Relaxed structures: Pm-3m NiAl(110) on Pmmn Ag3Sn(100)

11 cells of NiAl(110) on 4 of Ag3Sn(100), with [1-14] along [01-2]; the film is strained by +1.8% and −3.8% in the plane and +0.2% along its normal. The learned potential PET-MAD placed the film on the substrate, for up to three pairs of terminations. DFT then relaxed up to 6 Å on each side of the interface, with the rest of the substrate held and the rest of the film rigid, and the same atoms of each slab alone.

The interface (60 Ag, 66 Al, 66 Ni and 20 Sn atoms), relaxed in r2SCAN+rVV10:
212
Lattice="10.3303 6.0215 0 -10.3303 6.0215 0 0 0 35.84" pbc="T T F"
Sn -9.432 6.025 6.781
Sn -4.267 6.025 6.781
Sn 0.898 6.025 6.781
Sn 6.064 6.025 6.781
Ag -1.718 1.488 7.038
Ag -4.262 3.01 7.023
Ag 0.903 3.01 7.023
Ag -6.883 4.535 7.039
Ag -1.718 4.535 7.039
Ag 3.447 4.535 7.039
Ag -6.883 7.51 7.038
Ag -1.718 7.51 7.038
Ag 3.447 7.51 7.038
Ag -4.262 9.031 7.023
Ag 0.903 9.031 7.023
Ag -1.718 10.557 7.039
Ag 1.71 1.463 9.379
Sn -0.892 3.013 9.398
Sn 4.273 3.013 9.398
Ag -3.458 4.561 9.379
Ag 1.707 4.561 9.379
Ag 6.872 4.561 9.379
Ag -6.019 6.023 9.386
Ag -0.854 6.023 9.386
Ag 4.311 6.023 9.386
Ag 9.476 6.023 9.386
Ag -3.455 7.484 9.379
Ag 1.71 7.484 9.379
Ag 6.875 7.484 9.379
Sn -0.892 9.035 9.398
Sn 4.273 9.035 9.398
Ag 1.707 10.582 9.379
Ag -1.74 1.506 11.787
Ag -4.271 3.011 11.787
Ag 0.894 3.011 11.787
Ag -6.906 4.516 11.787
Ag -1.74 4.516 11.787
Ag 3.425 4.516 11.787
Sn -9.462 6.021 11.787
Sn -4.296 6.021 11.787
Sn 0.869 6.021 11.787
Sn 6.034 6.021 11.787
Ag -6.906 7.527 11.787
Ag -1.74 7.528 11.787
Ag 3.425 7.527 11.787
Ag -4.271 9.032 11.787
Ag 0.894 9.032 11.787
Ag -1.74 10.537 11.787
Sn 4.307 3.042 14.127
Ag 1.775 4.533 14.136
Ag 9.437 5.98 14.142
Ag -3.372 7.52 14.139
Ag 1.736 7.582 14.127
Sn -0.848 9.023 14.149
Sn 4.322 9.082 14.124
Ag 1.739 1.532 14.164
Sn -0.876 2.98 14.17
Ag -3.407 4.481 14.178
Ag 6.897 4.521 14.154
Ag -6.071 6.047 14.159
Ag -0.906 5.958 14.218
Ag 4.248 6.072 14.213
Ag 6.885 7.51 14.218
Ag 1.751 10.581 14.207
Sn 1.027 6.051 16.446
Ag -1.699 1.318 16.515
Ag 0.823 3.205 16.531
Sn -4.242 6.045 16.459
Ag -6.889 7.649 16.517
Ag 3.343 7.77 16.508
Ag -4.352 8.945 16.513
Ag -4.441 2.967 16.638
Ag -6.879 4.629 16.615
Ag 3.49 4.601 16.631
Sn 6.082 5.892 16.597
Sn -9.354 6.183 16.599
Ag -1.64 7.441 16.565
Ag 0.805 9.153 16.579
Ag -1.819 10.387 16.556
Ag -1.888 4.258 16.668
Al 3.923 3.003 18.826
Ni -4.482 7.379 18.838
Ni 1.933 4.657 18.857
Al -5.453 5.171 18.912
Ni 4.935 5.199 18.916
Al -2.579 5.763 18.89
Ni 7.722 5.778 18.892
Al 3.01 6.79 18.917
Al 5.814 7.451 18.931
Ni 3.918 9.017 18.911
Al -3.515 9.589 18.913
Al -0.702 10.099 18.92
Al 2.014 10.621 18.903
Ni 0.126 0.281 19.012
Al -1.708 1.963 18.993
Al 1.138 2.421 18.97
Ni -3.518 3.599 19.035
Ni -0.712 4.077 19.033
Al 0.095 6.316 18.993
Ni -7.368 6.785 18.982
Ni -1.69 7.971 19.094
Ni 1.149 8.423 19.061
Ni 2.56 2.727 20.923
Al -4.99 3.288 20.936
Ni 5.326 3.28 20.873
Ni -6.871 4.917 20.904
Al 3.464 4.913 20.877
Ni -4.025 5.475 20.897
Al 6.292 5.465 20.913
Ni 1.597 6.56 20.922
Al -5.909 7.107 20.892
Ni 4.414 7.108 20.922
Al -3.132 7.667 20.948
Ni -2.152 9.849 20.937
Ni -0.273 2.174 20.966
Al -2.154 3.828 20.986
Al 0.67 4.37 20.96
Ni -1.246 6.019 20.985
Al 9.082 6.016 20.958
Al -8.734 6.559 20.962
Ni 7.208 7.657 20.964
Al -0.276 8.211 21.004
Al 2.55 8.748 20.956
Ni 0.65 10.404 20.966
Ni 2.082 4.658 22.944
Al -5.447 5.194 22.949
Ni -4.524 7.381 22.944
Ni 0.185 0.277 22.964
Al -1.696 1.907 22.98
Al 1.142 2.462 22.972
Al 3.948 3.008 22.952
Ni -3.585 3.541 22.981
Ni -0.747 4.098 22.976
Ni 4.869 5.199 22.952
Al -2.646 5.737 22.977
Ni 7.682 5.734 22.95
Al 0.19 6.291 22.977
Ni -7.303 6.833 22.968
Al 3.006 6.839 22.96
Al 5.809 7.38 22.968
Ni -1.71 7.927 22.987
Ni 1.136 8.489 22.985
Ni 3.943 9.031 22.962
Al -3.589 9.573 22.954
Al -0.76 10.124 22.981
Al 2.069 10.676 22.971
Ni -0.285 2.185 24.998
Ni 2.532 2.732 24.998
Al -4.981 3.28 24.991
Ni 5.35 3.28 24.998
Al -2.164 3.827 24.991
Al 0.653 4.374 24.991
Ni -6.859 4.922 24.998
Al 3.471 4.922 24.991
Ni -4.042 5.469 24.998
Al 6.288 5.469 24.991
Ni -1.224 6.017 24.998
Al 9.105 6.017 24.991
Al -8.738 6.564 24.991
Ni 1.593 6.564 24.998
Al -5.92 7.112 24.991
Ni 4.411 7.112 24.998
Al -3.103 7.659 24.991
Ni 7.228 7.659 24.998
Al -0.286 8.206 24.991
Al 2.532 8.754 24.991
Ni -2.163 9.849 24.998
Ni 0.654 10.396 24.998
Ni 0.184 0.269 26.97
Al -1.695 1.911 27.022
Al 1.123 2.458 27.022
Al 3.94 3.006 27.022
Ni -3.573 3.553 26.97
Ni -0.755 4.101 26.97
Ni 2.062 4.648 26.97
Al -5.451 5.196 27.022
Ni 4.879 5.195 26.97
Al -2.634 5.743 27.022
Ni 7.697 5.743 26.97
Al 0.183 6.29 27.022
Ni -7.329 6.838 26.97
Al 3.001 6.838 27.022
Ni -4.512 7.385 26.97
Al 5.818 7.385 27.022
Ni -1.695 7.932 26.97
Ni 1.123 8.48 26.97
Ni 3.94 9.027 26.97
Al -3.573 9.575 27.022
Al -0.756 10.122 27.022
Al 2.062 10.67 27.022
Ni -0.285 2.187 28.942
Ni 2.533 2.735 28.942
Ni 5.35 3.282 28.942
Ni -6.859 4.924 28.942
Ni -4.041 5.471 28.942
Ni -1.224 6.019 28.942
Ni 1.593 6.566 28.942
Ni 4.411 7.114 28.942
Ni 7.228 7.661 28.942
Ni -2.163 9.851 28.942
Ni 0.654 10.398 28.942
Al -4.981 3.283 29.106
Al -2.163 3.831 29.106
Al 0.654 4.378 29.106
Al 3.471 4.925 29.106
Al 6.289 5.473 29.106
Al 9.106 6.02 29.106
Al -8.737 6.568 29.106
Al -5.92 7.115 29.106
Al -3.102 7.662 29.106
Al -0.285 8.21 29.106
Al 2.532 8.757 29.106

The strained slab of Pm-3m NiAl(110) alone (66 Al and 66 Ni atoms), relaxed in r2SCAN+rVV10:
132
Lattice="10.3303 6.0215 0 -10.3303 6.0215 0 0 0 24" pbc="T T F"
Al -1.691 1.917 6.82
Al 1.126 2.465 6.82
Al 3.944 3.012 6.82
Al -5.448 5.202 6.82
Al -2.63 5.749 6.82
Al 0.187 6.297 6.82
Al 3.005 6.844 6.82
Al 5.822 7.392 6.82
Al -3.569 9.581 6.82
Al -0.752 10.129 6.82
Al 2.065 10.676 6.82
Ni 0.187 0.275 7.04
Ni -3.569 3.56 7.04
Ni -0.752 4.107 7.04
Ni 2.065 4.655 7.04
Ni 4.883 5.202 7.04
Ni 7.7 5.749 7.04
Ni -7.326 6.844 7.04
Ni -4.508 7.392 7.04
Ni -1.691 7.939 7.04
Ni 1.126 8.486 7.04
Ni 3.944 9.034 7.04
Al -4.978 3.286 8.948
Al -2.161 3.833 8.948
Al 0.657 4.381 8.948
Al 3.474 4.928 8.948
Al 6.292 5.475 8.948
Al 9.109 6.023 8.948
Al -8.735 6.57 8.948
Al -5.917 7.118 8.948
Al -3.1 7.665 8.948
Al -0.282 8.213 8.948
Al 2.535 8.76 8.948
Ni -0.282 2.191 8.962
Ni 2.535 2.738 8.962
Ni 5.352 3.286 8.962
Ni -6.856 4.928 8.962
Ni -4.039 5.475 8.962
Ni -1.221 6.023 8.962
Ni 1.596 6.57 8.962
Ni 4.413 7.118 8.962
Ni 7.231 7.665 8.962
Ni -2.161 9.855 8.962
Ni 0.657 10.402 8.962
Ni 0.187 0.275 10.966
Al -1.691 1.917 10.98
Al 1.126 2.465 10.98
Al 3.944 3.012 10.98
Ni -3.569 3.559 10.966
Ni -0.752 4.107 10.966
Ni 2.066 4.654 10.966
Al -5.447 5.202 10.98
Ni 4.883 5.202 10.966
Al -2.63 5.749 10.98
Ni 7.7 5.749 10.966
Al 0.187 6.296 10.98
Ni -7.326 6.844 10.966
Al 3.005 6.844 10.98
Ni -4.508 7.391 10.966
Al 5.822 7.391 10.98
Ni -1.691 7.939 10.966
Ni 1.126 8.486 10.966
Ni 3.944 9.033 10.966
Al -3.569 9.581 10.98
Al -0.752 10.128 10.98
Al 2.066 10.676 10.98
Ni -0.282 2.191 13.01
Ni 2.535 2.738 13.01
Al -4.978 3.286 13.003
Ni 5.353 3.286 13.01
Al -2.161 3.833 13.003
Al 0.657 4.38 13.003
Ni -6.856 4.928 13.01
Al 3.474 4.928 13.003
Ni -4.039 5.475 13.01
Al 6.291 5.475 13.003
Ni -1.221 6.023 13.01
Al 9.109 6.023 13.003
Al -8.735 6.57 13.003
Ni 1.596 6.57 13.01
Al -5.917 7.117 13.003
Ni 4.414 7.118 13.01
Al -3.1 7.665 13.003
Ni 7.231 7.665 13.01
Al -0.283 8.212 13.003
Al 2.535 8.76 13.003
Ni -2.16 9.855 13.01
Ni 0.657 10.402 13.01
Ni 0.187 0.275 14.982
Al -1.692 1.917 15.034
Al 1.126 2.465 15.034
Al 3.943 3.012 15.034
Ni -3.57 3.559 14.982
Ni -0.752 4.107 14.982
Ni 2.065 4.654 14.982
Al -5.448 5.202 15.034
Ni 4.882 5.201 14.982
Al -2.631 5.749 15.034
Ni 7.7 5.749 14.982
Al 0.187 6.296 15.034
Ni -7.326 6.844 14.982
Al 3.004 6.844 15.034
Ni -4.509 7.391 14.982
Al 5.821 7.391 15.034
Ni -1.691 7.938 14.982
Ni 1.126 8.486 14.982
Ni 3.943 9.033 14.982
Al -3.57 9.581 15.034
Al -0.753 10.128 15.034
Al 2.065 10.676 15.034
Ni -0.282 2.193 16.954
Ni 2.536 2.74 16.954
Ni 5.353 3.288 16.954
Ni -6.856 4.93 16.954
Ni -4.038 5.478 16.954
Ni -1.221 6.025 16.954
Ni 1.597 6.572 16.954
Ni 4.414 7.12 16.954
Ni 7.231 7.667 16.954
Ni -2.16 9.857 16.954
Ni 0.657 10.404 16.954
Al -4.978 3.289 17.118
Al -2.16 3.837 17.118
Al 0.657 4.384 17.118
Al 3.474 4.931 17.118
Al 6.292 5.479 17.118
Al 9.109 6.026 17.118
Al -8.734 6.574 17.118
Al -5.917 7.121 17.118
Al -3.099 7.668 17.118
Al -0.282 8.216 17.118
Al 2.535 8.763 17.118
